Relaxed surfaces of Ti4Al2Bi (I4/mmm)

Miller indices refer to the conventional cell with roughly a = 4.0 Å, c = 30.8 Å. A slab's termination, or an adsorbate's site, needn't be the most stable one. Unless it was free, the lattice is the bulk crystal's, which may come from another functional.

A (115) slab (32 Al, 16 Bi and 64 Ti atoms, net moment 5.6 μB), relaxed in r2SCAN with the first 42 atoms held:
112
Lattice="5.7053 0 0 2.8526 33.9265 0 0 0 25.0956" pbc="T T F"
Al 2.853 5.398 10.794
Al 5.705 5.413 10.8
Ti 1.426 15.775 10.886
Ti 4.279 15.775 10.886
Ti 5.705 12.951 11.15
Bi 2.853 26.701 11.232
Ti 1.426 2.998 11.254
Ti 4.279 2.998 11.254
Bi 2.853 13.222 11.275
Ti 5.705 26.972 11.358
Ti 4.279 24.147 11.621
Ti 7.132 24.147 11.621
Al 2.853 0.584 11.707
Al 5.705 0.598 11.714
Al 2.853 21.776 12.095
Al 5.705 21.762 12.088
Ti 4.279 32.139 12.18
Ti 7.132 32.139 12.18
Ti 2.853 29.315 12.444
Bi 2.853 9.138 12.527
Ti 4.279 19.362 12.548
Ti 7.132 19.362 12.548
Bi 5.705 29.586 12.569
Ti 5.705 9.409 12.652
Ti 1.426 6.585 12.915
Ti 4.279 6.585 12.915
Al 5.705 16.947 13.001
Al 2.853 16.962 13.008
Al 2.853 4.214 13.389
Al 5.705 4.199 13.382
Ti 1.426 14.576 13.474
Ti 4.279 14.576 13.474
Ti 2.853 11.752 13.738
Ti 1.426 1.799 13.842
Ti 4.279 1.799 13.842
Bi 5.705 25.502 13.821
Bi 5.705 12.023 13.863
Ti 2.853 25.772 13.946
Ti 4.279 22.948 14.21
Ti 7.132 22.948 14.21
Al 2.853 33.311 14.295
Al 5.705 33.325 14.302
Bi 2.852 11.435 6.947
Ti 5.707 11.701 7.621
Ti 7.113 21.602 7.66
Ti 1.463 8.974 7.913
Ti 4.24 8.973 7.912
Al 2.87 19.241 7.886
Al 5.716 19.183 7.886
Al 2.852 6.493 8.177
Al 5.705 6.49 8.184
Bi 5.74 27.826 8.301
Bi 5.687 14.453 8.419
Ti 1.542 16.878 8.404
Ti 4.205 16.943 8.412
Ti 2.835 14.016 8.589
Ti 1.428 4.127 8.773
Ti 4.277 4.127 8.774
Ti 2.89 28.071 8.851
Al 5.706 1.625 9.119
Al 2.853 1.661 9.109
Ti 7.105 25.331 9.145
Ti 4.343 25.373 9.162
Al 2.875 22.986 9.476
Al 5.697 22.977 9.512
Bi 2.856 30.8 9.706
Ti 4.372 33.246 9.68
Ti 7.04 33.246 9.68
Ti 2.849 10.646 9.887
Ti 4.289 20.573 9.894
Ti 5.707 30.426 9.886
Bi 5.702 10.337 10.024
Ti 7.138 20.578 9.977
Ti 1.433 7.782 10.324
Ti 4.271 7.781 10.324
Al 5.711 18.162 10.425
Al 2.859 18.174 10.459
Al 5.712 20.55 14.637
Al 2.858 20.561 14.671
Ti 4.285 30.942 14.771
Ti 7.124 30.943 14.772
Ti 4.285 18.145 15.119
Bi 2.85 28.386 15.072
Ti 2.855 8.297 15.21
Ti 7.142 18.151 15.202
Ti 5.702 28.077 15.209
Ti 1.52 5.477 15.415
Ti 4.187 5.478 15.415
Bi 5.708 7.923 15.39
Al 2.844 15.747 15.584
Al 5.727 15.738 15.619
Ti 1.49 13.35 15.933
Al 2.853 3.136 15.987
Al 5.706 3.172 15.976
Ti 4.252 13.393 15.951
Ti 5.742 10.653 16.245
Ti 1.428 0.67 16.322
Ti 4.277 0.67 16.322
Ti 5.688 24.707 16.507
Ti 4.394 21.846 16.692
Ti 7.058 21.781 16.684
Bi 2.834 24.27 16.677
Bi 2.887 10.898 16.795
Al 2.852 32.233 16.911
Al 5.705 32.23 16.918
Al 2.864 19.541 17.21
Al 5.723 19.483 17.21
Ti 4.316 29.75 17.182
Ti 7.093 29.75 17.184
Ti 4.26 17.121 17.436
Ti 2.854 27.023 17.475
Bi 5.704 27.289 18.148

A (114) slab (32 Al, 16 Bi and 64 Ti atoms, net moment 1.3 μB), relaxed in r2SCAN with the first 44 atoms held:
112
Lattice="5.7053 0 0 0 32.8294 0 0 0 25.3991" pbc="T T F"
Bi 0 5.725 10.81
Bi 2.853 22.14 10.81
Ti 2.853 6.005 10.913
Ti 0 22.42 10.913
Ti 1.426 11.221 11.326
Ti 4.279 11.221 11.326
Ti 1.426 27.636 11.326
Ti 4.279 27.636 11.326
Ti 1.426 3.21 11.399
Ti 4.279 3.21 11.399
Ti 1.426 19.625 11.399
Ti 4.279 19.625 11.399
Ti 0 8.427 11.811
Ti 2.853 24.841 11.811
Bi 2.853 8.706 11.915
Bi 0 25.121 11.915
Al 0 0.884 12.057
Al 2.853 0.869 12.052
Al 0 17.284 12.052
Al 2.853 17.299 12.057
Ti 1.426 14.927 12.7
Ti 4.279 14.927 12.7
Ti 1.426 31.342 12.7
Ti 4.279 31.342 12.7
Al 0 12.556 13.342
Al 2.853 12.571 13.347
Al 0 28.986 13.347
Al 2.853 28.971 13.342
Bi 2.853 4.734 13.484
Bi 0 21.149 13.484
Ti 0 5.014 13.588
Ti 2.853 21.428 13.588
Ti 1.426 10.23 14.001
Ti 4.279 10.23 14.001
Ti 1.426 26.644 14.001
Ti 4.279 26.644 14.001
Ti 1.426 2.219 14.073
Ti 4.279 2.219 14.073
Ti 1.426 18.634 14.073
Ti 4.279 18.634 14.073
Ti 2.853 7.435 14.486
Ti 0 23.85 14.486
Bi 0 7.715 14.589
Bi 2.853 24.13 14.589
Ti 1.432 0.386 7.549
Ti 4.273 0.386 7.549
Bi 2.853 6.644 7.82
Bi 0 23.008 7.806
Al 0 30.847 7.961
Al 2.853 30.809 7.97
Al 0 14.46 8.144
Al 2.853 14.52 8.137
Ti 0 6.95 8.348
Ti 2.853 23.33 8.333
Ti 1.473 4.237 8.833
Ti 4.232 4.237 8.833
Ti 1.522 12.231 8.752
Ti 4.183 12.231 8.752
Ti 1.331 28.561 8.76
Ti 4.374 28.561 8.76
Bi 0 9.765 8.948
Ti 1.376 20.617 8.882
Ti 4.329 20.617 8.882
Bi 2.853 26.116 8.979
Ti 2.853 9.375 9.187
Ti 0 25.726 9.179
Al 0 18.202 9.311
Al 2.853 18.204 9.31
Al 0 1.882 9.381
Al 2.853 1.878 9.39
Ti 1.415 15.906 10.046
Ti 4.29 15.906 10.046
Ti 1.432 32.35 10.031
Ti 4.273 32.35 10.031
Al 0 13.555 10.697
Al 2.853 13.573 10.728
Al 0 29.982 10.699
Al 2.853 29.969 10.66
Al 0 16.279 14.695
Al 2.853 16.296 14.733
Al 0 32.718 14.704
Al 2.853 32.7 14.673
Ti 1.429 13.918 15.362
Ti 4.276 13.918 15.362
Ti 1.415 30.361 15.353
Ti 4.291 30.361 15.353
Al 0 11.567 16.038
Al 2.853 11.573 16.003
Al 0 28.065 16.09
Al 2.853 28.062 16.091
Ti 2.853 4.072 16.212
Ti 0 20.522 16.218
Bi 0 3.677 16.45
Bi 2.853 20.13 16.432
Ti 1.375 25.647 16.519
Ti 4.33 25.647 16.519
Ti 1.522 1.212 16.65
Ti 4.183 1.212 16.65
Ti 1.474 9.217 16.567
Ti 4.231 9.217 16.567
Ti 1.322 17.683 16.636
Ti 4.384 17.683 16.636
Ti 0 6.492 17.051
Ti 2.853 22.924 17.059
Al 2.853 31.749 17.261
Al 0 31.811 17.254
Al 0 15.385 17.441
Al 2.853 15.439 17.412
Bi 2.853 6.803 17.579
Bi 0 23.25 17.586
Ti 1.446 13.044 17.871
Ti 4.26 13.044 17.871
